Relaxed structures from a DFT study of C on O's site in a stack of amorphous SiO2 between W(110) electrodes with 1.8 more O per nm²

They can include metastable forms and reference structures, such as a clean host or a free molecule. Learned potentials proposed many of the starting structures, and made any amorphous part.

A periodic cell (CO87Si42W80), relaxed in r2SCAN:
210
Lattice="10.3903 0 0 -0.9665 10.9352 0 -0.2517 0.1854 28.5245" pbc="T T T"
W 7.137 3.394 0.017
W 1.364 10.173 0.009
W 9.164 10.75 0.044
W 4.738 1.218 0.05
W 9.825 2.624 0.058
W 1.869 4.661 0.077
W 6.986 6.103 0.089
W 1.538 7.493 0.071
W 9.42 8.013 0.09
W 4.075 9.531 0.077
W 3.524 0.294 2.212
W 0.896 0.93 2.224
W 8.614 1.637 2.181
W 5.966 2.352 2.225
W 3.318 3.007 2.221
W 0.645 3.659 2.216
W 8.394 4.36 2.209
W 5.705 5.061 2.208
W 3.073 5.753 2.215
W 0.418 6.395 2.232
W 8.15 7.081 2.199
W 5.476 7.804 2.228
W 2.83 8.495 2.228
W 0.178 9.146 2.248
W 7.894 9.827 2.193
W 5.241 10.545 2.26
W 7.169 3.342 4.445
W 1.856 4.71 4.45
W 9.587 5.404 4.428
W 4.262 6.777 4.449
W 7.406 0.615 4.471
W 4.752 1.299 4.48
W 2.106 1.97 4.457
W 9.826 2.651 4.467
W 4.5 4.035 4.464
W 6.931 6.068 4.451
W 1.626 7.445 4.471
W 9.351 8.139 4.459
W 6.687 8.81 4.452
W 4.011 9.523 4.483
W 1.373 10.182 4.482
W 9.103 10.867 4.46
W 0.634 3.678 6.636
W 5.464 7.799 6.647
W 0.883 0.944 6.733
W 8.619 1.653 6.725
W 3.306 2.996 6.704
W 8.368 4.363 6.693
W 5.727 5.074 6.664
W 3.045 5.748 6.724
W 0.401 6.406 6.697
W 8.148 7.125 6.656
W 2.824 8.457 6.73
W 0.196 9.118 6.722
W 7.922 9.871 6.687
W 5.231 10.54 6.746
W 3.559 0.259 6.76
W 5.957 2.318 6.756
W 1.996 1.986 8.839
W 1.787 4.674 8.842
W 9.601 5.381 8.789
W 6.906 6.11 8.833
W 6.681 8.764 8.785
W 9.769 2.693 8.931
W 7.188 3.367 8.866
W 4.515 4.005 8.949
W 4.198 6.764 8.895
W 9.363 8.122 8.902
W 1.452 10.092 8.915
W 9.127 10.78 8.88
W 4.078 9.427 8.97
W 7.37 0.604 9.053
W 4.726 1.343 9.086
W 1.603 7.45 9.261
O 3.002 0.687 10.077
C 3.265 5.342 10.162
O 6.288 4.623 10.331
O 0.421 1.488 10.362
O 8.224 2.459 10.499
O 4.344 2.882 10.734
Si 7.533 7.768 10.946
Si 6.075 9.887 10.909
O 1.37 7.571 11.192
O 9.193 7.653 11.248
O 4.432 9.598 11.344
Si 3.277 3.975 11.404
Si 6.94 5.545 11.579
O 1.861 3.223 11.674
Si 0.803 2.049 11.882
O 6.918 8.914 12.009
Si 8.365 2.971 12.073
O 8.098 4.564 12.174
Si 0.129 7.765 12.196
O 9.868 2.67 12.539
O 5.819 5.865 12.692
O 0.009 9.246 12.832
O 1.325 0.907 12.856
O 3.654 4.435 12.908
Si 3.947 9.926 12.866
O 2.392 10.236 12.908
O 7.374 2.214 13.073
O 5.703 0.315 13.288
Si 0.896 10.446 13.424
O 0.191 6.706 13.451
Si 4.795 5.192 13.737
O 4.365 8.743 13.87
Si 6.828 1.098 14.096
O 8 0.102 14.615
O 5.566 4.123 14.618
O 4.204 6.278 14.754
O 2.124 7.841 14.796
Si 0.728 7.042 14.956
Si 3.721 7.787 14.984
O 0.79 10.453 15.037
O 6.158 1.764 15.415
O -0.291 8.068 15.66
Si 6.006 3.301 15.9
O 0.961 5.82 15.971
Si 8.572 0.126 16.134
Si -0.02 9.585 16.144
O 7.482 3.851 16.299
O 8.914 10.191 16.347
O 8.946 1.641 16.472
O 4.141 8.289 16.455
O -0.272 3.811 16.894
Si 8.699 3.098 17.056
O 4.929 3.421 17.094
O 6.506 10.486 17.145
Si 0.915 4.829 17.241
O 2.379 4.156 17.348
O 0.814 9.593 17.518
Si 4.196 7.973 18.038
O 5.156 0.376 18.084
Si 3.655 3.516 18.098
O 4.856 6.513 18.233
Si 5.572 10.53 18.428
O 3.224 2.05 18.621
O 8.215 2.988 18.583
O 2.69 8.096 18.648
O 0.537 5.475 18.688
O 5.174 9.009 18.807
Si 1.513 9.198 18.91
Si 4.081 0.829 19.22
O 4.131 4.357 19.405
O 6.696 5.013 19.525
Si 5.18 5.585 19.525
O 2.142 10.533 19.571
O 7.239 0.333 19.694
Si 7.767 3.841 19.87
O 0.411 8.636 19.948
Si 0.228 5.054 20.231
O 4.945 1.272 20.521
O 9.115 4.5 20.45
O 1.335 3.96 20.719
Si 6.531 1.251 20.843
O 4.907 6.478 20.834
O 7.103 2.767 20.878
O 0.338 6.334 21.185
Si 0.251 7.921 21.393
O 4.096 8.758 21.992
Si 5.074 7.456 22.104
O 9.227 8.317 22.067
Si 1.933 3.642 22.194
O 6.811 0.583 22.282
O 2.854 2.31 22.296
O 6.639 7.818 22.261
O 1.484 8.297 22.354
O 2.392 10.719 22.581
O 2.842 4.876 22.681
O 9.256 1.437 22.845
Si 2.752 9.172 22.816
Si 7.939 8.392 23.037
O 0.656 3.413 23.178
Si 8.035 0.47 23.32
Si 2.826 1.083 23.367
O 4.579 6.682 23.421
O 7.616 9.909 23.446
O 1.256 0.939 23.82
Si 0.062 2.036 23.779
Si 3.764 5.384 23.894
O 4.874 4.294 24.345
O 8.255 7.596 24.415
O 2.983 8.898 24.391
O 3.742 1.269 24.694
O 7.545 0.973 24.791
O 7.349 3.587 24.93
O 2.827 5.744 25.141
O 9.727 2.373 25.2
Si 6.063 4.435 25.422
Si 8.137 2.302 25.496
O 6.533 5.986 25.559
Si 7.892 6.847 25.79
Si 2.563 8.861 25.932
Si 3.374 1.027 26.296
O 1.572 7.602 26.312
O 1.815 10.287 26.298
O 1.919 1.843 26.434
O 9.097 5.925 26.354
Si 2.214 5.995 26.623
O 3.901 8.576 26.842
O 5.564 3.879 26.859
O 7.945 2.31 27.136
O 7.546 7.866 27.067
O 7.296 10.577 27.366
W 9.401 5.505 28.246
W 1.79 2.162 28.308
W 7.093 0.814 28.515
W 4.262 4.33 28.491
W 4.084 6.981 28.517
W 6.459 9.073 28.504

A periodic cell (CO87Si42W80), relaxed in r2SCAN:
210
Lattice="10.3903 0 0 -0.9665 10.9352 0 -0.2517 0.1854 28.5245" pbc="T T T"
W 4.734 1.215 0.05
W 7.134 3.387 0.013
W 1.36 10.169 0.009
W 9.159 10.746 0.041
W 9.818 2.619 0.053
W 1.865 4.657 0.074
W 6.983 6.097 0.087
W 1.535 7.489 0.07
W 9.416 8.008 0.088
W 4.072 9.528 0.075
W 3.52 0.289 2.211
W 0.891 0.926 2.221
W 8.61 1.632 2.178
W 5.962 2.347 2.223
W 3.314 3.003 2.22
W 0.641 3.655 2.212
W 8.391 4.354 2.207
W 5.702 5.056 2.205
W 3.069 5.749 2.212
W 0.414 6.39 2.23
W 8.147 7.076 2.197
W 5.473 7.799 2.225
W 2.827 8.49 2.226
W 0.174 9.141 2.246
W 7.891 9.822 2.191
W 5.237 10.54 2.258
W 7.166 3.338 4.443
W 1.853 4.705 4.448
W 9.584 5.399 4.426
W 6.928 6.064 4.449
W 4.259 6.772 4.447
W 6.684 8.805 4.449
W 7.403 0.611 4.468
W 4.749 1.294 4.478
W 2.102 1.966 4.454
W 9.822 2.647 4.465
W 4.496 4.031 4.462
W 1.622 7.44 4.469
W 9.348 8.134 4.456
W 4.007 9.518 4.481
W 1.37 10.178 4.479
W 9.099 10.862 4.458
W 0.631 3.674 6.635
W 5.459 7.795 6.646
W 0.878 0.94 6.73
W 8.615 1.65 6.722
W 3.302 2.991 6.703
W 8.365 4.36 6.692
W 5.725 5.071 6.662
W 3.042 5.744 6.724
W 0.397 6.402 6.696
W 8.143 7.121 6.655
W 2.82 8.452 6.728
W 0.191 9.113 6.719
W 7.918 9.867 6.684
W 5.227 10.536 6.743
W 3.554 0.254 6.757
W 5.954 2.314 6.753
W 1.988 1.978 8.836
W 1.786 4.669 8.844
W 9.599 5.38 8.786
W 6.904 6.11 8.834
W 6.676 8.763 8.782
W 9.767 2.691 8.93
W 7.185 3.366 8.865
W 4.516 4.003 8.94
W 4.195 6.757 8.896
W 9.36 8.119 8.901
W 1.446 10.087 8.912
W 9.12 10.778 8.876
W 7.363 0.601 9.045
W 4.071 9.422 8.965
W 4.722 1.339 9.082
W 1.597 7.444 9.263
O 2.994 0.679 10.075
C 3.272 5.328 10.165
O 6.289 4.619 10.337
O 0.419 1.494 10.364
O 8.231 2.478 10.501
O 4.347 2.857 10.71
Si 7.531 7.78 10.944
Si 6.06 9.891 10.906
O 1.367 7.556 11.192
O 9.188 7.657 11.259
O 4.418 9.602 11.347
Si 3.294 3.954 11.4
Si 6.939 5.558 11.574
O 1.875 3.215 11.683
Si 0.802 2.054 11.884
O 6.911 8.925 12.006
Si 8.374 3.001 12.07
O 8.115 4.596 12.166
Si 0.13 7.759 12.201
O 9.874 2.693 12.539
O 5.825 5.881 12.693
O 0.033 9.241 12.831
O 1.301 0.903 12.857
O 3.714 4.372 12.905
Si 3.951 9.947 12.872
O 2.402 10.284 12.938
O 7.371 2.261 13.072
O 5.741 0.323 13.266
Si 0.893 10.455 13.433
O 0.191 6.704 13.46
Si 4.806 5.197 13.735
O 4.361 8.766 13.882
Si 6.838 1.131 14.086
O 8.027 0.157 14.608
O 5.603 4.195 14.67
O 4.147 6.285 14.706
O 2.104 7.879 14.796
Si 0.723 7.055 14.965
Si 3.701 7.797 14.976
O 0.761 10.465 15.043
O 6.143 1.788 15.396
O -0.312 8.073 15.66
Si 6.007 3.313 15.923
O 0.979 5.852 15.997
Si 8.554 0.123 16.142
Si -0.04 9.588 16.149
O 7.479 3.835 16.36
O 8.891 10.182 16.364
O 4.133 8.266 16.454
O 8.916 1.616 16.564
O -0.247 3.792 16.799
Si 8.727 3.104 17.083
O 4.917 3.41 17.108
O 6.452 10.446 17.093
Si 0.905 4.819 17.234
O 2.377 4.168 17.371
O 0.804 9.598 17.517
Si 4.18 7.962 18.039
O 5.132 0.375 18.065
Si 3.648 3.515 18.116
O 4.848 6.507 18.243
Si 5.547 10.523 18.397
O 3.21 2.051 18.638
O 8.35 3.07 18.638
O 2.671 8.086 18.642
O 0.463 5.413 18.686
O 5.147 9.011 18.807
Si 1.503 9.197 18.907
Si 4.073 0.824 19.218
O 4.135 4.351 19.422
O 6.7 5.018 19.53
Si 5.181 5.584 19.535
O 7.241 0.35 19.634
O 2.14 10.526 19.574
Si 7.79 3.874 19.909
O 0.399 8.643 19.945
Si 0.216 5.046 20.254
O 4.954 1.258 20.511
O 9.092 4.557 20.566
O 1.32 3.943 20.726
Si 6.545 1.245 20.812
O 4.91 6.478 20.842
O 7.104 2.765 20.862
O 0.411 6.342 21.17
Si 0.259 7.921 21.389
O 4.09 8.756 21.991
Si 5.072 7.459 22.11
O 9.223 8.276 22.057
O 6.847 0.559 22.239
Si 1.936 3.644 22.198
O 2.863 2.317 22.3
O 6.633 7.832 22.266
O 1.472 8.327 22.361
O 2.413 10.733 22.585
O 2.842 4.884 22.676
O 9.271 1.448 22.834
Si 2.753 9.182 22.819
Si 7.944 8.387 23.034
O 0.669 3.419 23.197
Si 8.056 0.468 23.297
Si 2.835 1.09 23.372
O 4.581 6.684 23.427
O 7.656 9.914 23.431
O 1.265 0.94 23.82
Si 0.07 2.038 23.782
Si 3.763 5.386 23.893
O 4.868 4.291 24.343
O 8.25 7.596 24.417
O 2.986 8.898 24.392
O 3.747 1.277 24.702
O 7.546 0.968 24.763
O 7.344 3.578 24.925
O 2.826 5.747 25.14
O 9.724 2.364 25.2
Si 6.06 4.429 25.418
Si 8.132 2.291 25.486
O 6.531 5.979 25.554
Si 7.888 6.841 25.788
Si 2.561 8.858 25.932
Si 3.372 1.025 26.299
O 1.566 7.602 26.31
O 1.814 10.286 26.297
O 1.914 1.837 26.434
O 9.094 5.921 26.352
Si 2.205 5.993 26.619
O 3.897 8.569 26.844
O 5.561 3.875 26.856
O 7.936 2.298 27.127
O 7.539 7.859 27.066
O 7.29 10.57 27.362
W 9.396 5.5 28.243
W 1.785 2.157 28.308
W 7.088 0.81 28.512
W 4.259 4.326 28.489
W 4.081 6.977 28.515
W 6.456 9.068 28.501

A periodic cell (CO87Si42W80), relaxed in r2SCAN:
210
Lattice="10.3903 0 0 -0.9665 10.9352 0 -0.2517 0.1854 28.5245" pbc="T T T"
W 4.755 1.272 0.034
W 7.155 3.451 0.023
W 9.177 10.811 0.035
W 9.849 2.681 0.06
W 1.883 4.716 0.076
W 6.998 6.165 0.071
W 1.551 7.544 0.063
W 9.434 8.072 0.077
W 4.087 9.586 0.063
W 3.54 0.355 2.198
W 0.909 0.996 2.216
W 8.631 1.698 2.181
W 5.978 2.414 2.218
W 3.329 3.065 2.212
W 0.657 3.72 2.215
W 8.406 4.424 2.205
W 5.718 5.121 2.203
W 3.089 5.811 2.212
W 0.43 6.455 2.226
W 8.163 7.136 2.186
W 5.492 7.866 2.214
W 2.846 8.557 2.213
W 0.188 9.208 2.233
W 7.905 9.889 2.185
W 5.255 10.612 2.248
W 2.119 2.04 4.447
W 7.182 3.404 4.442
W 9.597 5.463 4.424
W 6.939 6.136 4.448
W 4.275 6.842 4.438
W 1.634 7.512 4.443
W 9.36 8.206 4.44
W 6.706 8.878 4.435
W 7.421 0.684 4.464
W 4.766 1.367 4.476
W 9.835 2.724 4.47
W 4.515 4.098 4.456
W 1.869 4.772 4.455
W 4.032 9.584 4.467
W 1.393 10.254 4.455
W 9.124 10.939 4.458
W 3.569 0.332 6.739
W 0.907 1.005 6.714
W 8.64 1.72 6.727
W 3.324 3.068 6.713
W 0.656 3.745 6.669
W 8.375 4.433 6.701
W 5.741 5.118 6.659
W 3.05 5.839 6.692
W 0.403 6.483 6.665
W 8.139 7.177 6.65
W 5.473 7.861 6.657
W 2.829 8.553 6.683
W 0.205 9.184 6.671
W 7.925 9.948 6.671
W 5.252 10.612 6.732
W 5.977 2.381 6.768
W 1.792 4.842 8.848
W 9.569 5.447 8.794
W 4.246 6.903 8.766
W 9.387 8.209 8.8
W 6.708 8.857 8.791
W 2.099 2.081 8.905
W 9.801 2.749 8.932
W 7.179 3.413 8.855
W 4.473 4.178 8.883
W 6.961 6.204 8.924
W 4.106 9.544 8.94
W 1.427 10.165 8.871
W 9.178 10.85 8.857
W 7.426 0.666 9.081
W 4.796 1.33 9.206
W 1.588 7.494 9.225
O 2.951 0.647 10.09
C 2.854 3.707 10.132
O 6.047 4.417 10.339
O 0.501 1.591 10.361
O 8.249 2.42 10.45
Si 7.671 7.819 10.906
Si 6.048 9.917 10.936
O 4.741 2.041 11.087
O 1.273 7.288 11.129
Si 6.882 5.425 11.395
O 4.413 9.732 11.392
Si 3.535 2.996 11.65
O 9.028 7.27 11.689
Si 0.777 1.788 12.004
Si 8.414 2.931 12.033
O 6.909 8.878 11.955
O 8.024 4.492 12.092
Si 0.136 7.403 12.284
O 2.23 2.335 12.393
O 9.958 2.758 12.466
O 5.864 5.904 12.557
O 0.658 0.382 12.761
O 4.091 3.996 12.806
O 2.233 10.425 12.809
O 0.173 8.857 12.929
Si 3.793 10.07 12.872
O 7.459 2.109 13.009
O 5.533 0.418 13.42
Si 0.741 10.263 13.391
O 0.371 6.38 13.54
Si 4.87 5.152 13.592
O 4.112 8.83 13.843
Si 6.767 1.151 14.102
O 3.897 6.247 14.245
O 6.877 11.003 14.643
O 5.706 4.534 14.806
Si 3.635 7.702 14.874
O 0.726 10.326 15.006
Si 0.703 6.896 15.05
O 2.045 7.797 15.056
O 6.17 1.995 15.342
O -0.406 7.925 15.615
Si 6.092 3.491 15.946
O 0.876 5.693 16.088
Si -0.106 9.447 16.093
Si 7.573 11.037 16.102
O 8.841 10.1 16.241
O 4.328 7.97 16.31
O 8.963 1.623 16.373
O 7.603 3.912 16.385
Si 8.735 3.013 17.12
O 5.001 3.487 17.145
O -0.186 3.637 17.17
O 6.541 10.531 17.204
Si 0.939 4.759 17.386
O 2.441 4.177 17.464
O 0.686 9.457 17.493
Si 4.248 7.834 17.919
O 5.166 0.292 18.091
Si 3.726 3.496 18.157
O 4.865 6.384 18.264
O 2.718 8.051 18.448
Si 5.573 10.443 18.448
O 3.28 2.007 18.598
O 8.124 2.789 18.595
O 5.206 8.889 18.687
O 0.549 5.488 18.786
Si 1.51 9.088 18.822
Si 4.068 0.742 19.2
O 4.195 4.264 19.515
O 2.1 10.449 19.475
O 6.745 4.933 19.564
Si 5.228 5.512 19.578
O 7.188 0.167 19.782
Si 7.751 3.695 19.878
O 0.497 8.471 19.922
Si 0.197 4.993 20.293
O 9.136 4.299 20.432
O 4.894 1.134 20.545
O 1.36 3.952 20.754
Si 6.477 1.136 20.885
O 7.044 2.656 20.892
O 4.979 6.454 20.858
O 0.18 6.255 21.284
Si 0.251 7.857 21.398
O 4.093 8.744 21.97
Si 5.104 7.466 22.105
O 9.253 8.386 22.051
Si 1.96 3.631 22.221
O 6.776 0.531 22.35
O 2.862 2.288 22.303
O 6.657 7.872 22.272
O 1.508 8.199 22.35
O 2.324 10.669 22.555
O 2.872 4.866 22.698
Si 2.74 9.135 22.795
O 9.231 1.467 22.866
Si 7.971 8.433 23.035
O 0.68 3.413 23.206
Si 8.027 0.482 23.358
Si 2.809 1.048 23.354
O 4.603 6.7 23.427
O 7.653 9.937 23.494
O 1.241 0.927 23.821
Si 0.061 2.041 23.789
Si 3.787 5.404 23.902
O 4.896 4.318 24.362
O 8.298 7.611 24.398
O 2.986 8.908 24.378
O 3.748 1.236 24.666
O 7.542 1.004 24.824
O 7.375 3.626 24.937
O 2.844 5.778 25.14
O 9.74 2.383 25.217
Si 6.091 4.476 25.428
Si 8.15 2.335 25.508
O 6.557 6.028 25.561
Si 7.919 6.888 25.781
Si 2.572 8.893 25.919
Si 3.392 1.052 26.276
O 1.579 7.639 26.307
O 1.823 10.317 26.295
O 1.953 1.893 26.42
O 9.116 5.966 26.359
Si 2.22 6.035 26.615
O 3.909 8.622 26.833
O 5.588 3.933 26.87
O 7.962 2.371 27.148
O 7.567 7.918 27.052
O 7.311 10.636 27.358
W 1.808 2.218 28.297
W 9.418 5.569 28.254
W 7.107 0.87 28.511
W 4.278 4.384 28.491
W 4.097 7.037 28.507
W 6.474 9.131 28.494
W 1.121 10.416 28.521

A periodic cell (CO87Si42W80), relaxed in r2SCAN:
210
Lattice="10.3903 0 0 -0.9665 10.9352 0 -0.2517 0.1854 28.5245" pbc="T T T"
W 7.401 0.653 0.014
W 4.795 1.243 0.049
W 7.197 3.43 0.047
W 4.567 4.17 0.007
W 4.388 6.822 0.011
W 1.422 10.203 0.031
W 9.89 2.658 0.078
W 1.924 4.691 0.107
W 7.039 6.132 0.114
W 1.598 7.514 0.103
W 9.478 8.045 0.109
W 4.135 9.553 0.089
W 9.228 10.786 0.063
W 3.593 0.335 2.227
W 0.966 0.97 2.243
W 8.683 1.677 2.202
W 6.028 2.392 2.246
W 3.384 3.046 2.249
W 0.711 3.696 2.246
W 8.463 4.397 2.234
W 5.771 5.1 2.236
W 8.225 7.113 2.216
W 5.541 7.839 2.244
W 7.964 9.862 2.208
W 3.137 5.786 2.255
W 0.487 6.43 2.266
W 2.898 8.531 2.252
W 0.251 9.182 2.269
W 5.305 10.589 2.274
W 6.779 8.863 4.441
W 7.479 0.664 4.481
W 4.814 1.347 4.506
W 2.175 2.013 4.487
W 9.896 2.687 4.493
W 7.235 3.386 4.471
W 4.568 4.082 4.505
W 1.932 4.748 4.507
W 9.665 5.437 4.463
W 7.004 6.111 4.472
W 4.332 6.815 4.478
W 1.702 7.478 4.508
W 9.435 8.171 4.48
W 4.085 9.562 4.498
W 1.452 10.219 4.5
W 9.178 10.909 4.469
W 5.573 7.886 6.628
W 0.957 0.967 6.737
W 8.694 1.688 6.743
W 0.71 3.705 6.693
W 8.449 4.395 6.724
W 5.809 5.142 6.7
W 8.238 7.173 6.673
W 0.268 9.151 6.726
W 7.999 9.92 6.685
W 3.634 0.303 6.772
W 6.027 2.378 6.781
W 3.375 3.055 6.777
W 3.111 5.805 6.816
W 0.488 6.425 6.761
W 2.911 8.512 6.756
W 5.316 10.608 6.753
W 9.644 5.381 8.839
W 4.572 7.079 8.827
W 6.816 8.874 8.815
W 2.037 1.878 8.909
W 7.24 3.416 8.889
W 4.549 4.152 8.928
W 7.07 6.178 8.867
W 9.447 8.158 8.943
W 1.499 10.098 8.94
W 9.218 10.801 8.89
W 9.803 2.674 9.004
W 4.154 9.601 9.01
W 7.433 0.659 9.098
W 4.796 1.44 9.089
W 1.708 4.462 9.062
C 3.17 5.784 9.248
W 1.703 7.439 9.183
O 3.126 0.623 10.128
O 6.299 4.66 10.33
O 0.454 1.433 10.43
O 8.256 2.457 10.528
O 4.346 2.892 10.624
Si 7.622 7.787 10.974
Si 6.109 9.936 10.952
Si 2.937 3.636 11.237
O 1.476 7.346 11.163
O 9.28 7.623 11.264
O 4.419 9.624 11.29
Si 6.96 5.553 11.588
Si 0.765 1.823 12.026
O 6.933 8.907 12.019
Si 8.417 2.994 12.101
O 2.171 2.555 12.203
O 8.123 4.579 12.177
Si 0.256 7.555 12.181
O 3.501 4.703 12.368
O 9.942 2.75 12.529
O 5.832 5.824 12.695
Si 3.869 10.003 12.791
O 0.81 0.52 12.936
O 0.243 8.98 12.904
O 2.348 10.482 12.865
O 5.757 0.321 13.148
O 7.442 2.233 13.115
Si 4.58 5.153 13.467
O 0.215 6.518 13.461
Si 0.861 10.331 13.462
O 4.193 8.778 13.775
Si 6.804 1.094 14.06
O 5.118 3.936 14.373
O 4.03 6.244 14.515
O 6.957 11 14.619
O 2.033 7.841 14.842
Si 3.633 7.752 14.876
Si 0.654 7.007 14.96
O 0.858 10.36 15.076
O 6.017 1.731 15.326
O -0.406 8.052 15.601
Si 5.728 3.282 15.705
O 0.913 5.833 16.022
Si 8.568 0.216 16.1
O 7.198 3.897 16.092
Si -0.064 9.548 16.137
O 8.858 1.785 16.285
O 4.182 8.189 16.329
O 8.94 10.319 16.292
Si 8.421 3.193 16.912
O 4.683 3.408 16.929
O 9.776 4.04 16.936
O 6.573 10.616 17.201
Si 0.743 4.835 17.268
O 2.116 3.983 17.358
O 0.699 9.477 17.547
Si 4.206 7.936 17.923
Si 3.49 3.461 18.03
O 5.157 0.372 18.089
O 4.846 6.476 18.167
O 7.863 2.949 18.407
Si 5.574 10.525 18.427
O 2.703 8.071 18.537
O 3.174 1.989 18.612
O 0.517 5.509 18.731
O 5.194 8.974 18.672
Si 1.502 9.117 18.889
Si 4.049 0.783 19.209
O 4.012 4.347 19.295
Si 5.084 5.552 19.474
O 2.124 10.466 19.525
O 6.594 4.976 19.558
O 7.181 0.228 19.775
Si 7.645 3.763 19.782
O 0.467 8.52 19.976
Si 0.146 5.004 20.231
O 9.068 4.334 20.272
O 4.879 1.215 20.536
O 1.285 3.953 20.741
O 7.054 2.701 20.843
O 4.803 6.457 20.78
Si 6.463 1.194 20.875
O 0.122 6.253 21.241
Si 0.202 7.849 21.425
O 4.047 8.711 21.985
Si 5.032 7.409 22.063
O 9.194 8.359 22.07
Si 1.889 3.591 22.203
O 6.605 7.767 22.215
O 6.727 0.596 22.347
O 2.786 2.24 22.275
O 1.454 8.162 22.398
O 2.294 10.633 22.572
O 2.822 4.794 22.723
Si 2.7 9.098 22.822
O 9.211 1.379 22.879
Si 7.883 8.369 23.02
O 0.609 3.359 23.181
Si 7.966 0.445 23.363
Si 2.779 1.02 23.358
O 4.568 6.621 23.385
O 7.497 9.864 23.462
O 1.221 0.889 23.849
Si 0.027 1.983 23.794
Si 3.754 5.344 23.91
O 4.871 4.279 24.401
O 8.226 7.568 24.394
O 2.977 8.872 24.399
O 3.73 1.225 24.66
O 7.516 0.963 24.842
O 7.357 3.582 24.955
O 2.826 5.756 25.149
O 9.721 2.335 25.223
Si 8.135 2.292 25.527
Si 6.077 4.434 25.458
O 6.547 5.982 25.604
Si 7.907 6.855 25.801
Si 2.587 8.87 25.948
Si 3.41 1.031 26.282
O 1.597 7.616 26.345
O 1.842 10.297 26.315
O 1.974 1.876 26.445
O 9.128 5.95 26.369
Si 2.231 6.008 26.637
O 5.6 3.872 26.902
O 3.931 8.599 26.851
O 7.586 7.89 27.073
O 7.983 2.338 27.171
O 7.363 10.613 27.385
W 1.852 2.195 28.319
W 9.455 5.542 28.263
W 6.516 9.103 28.52
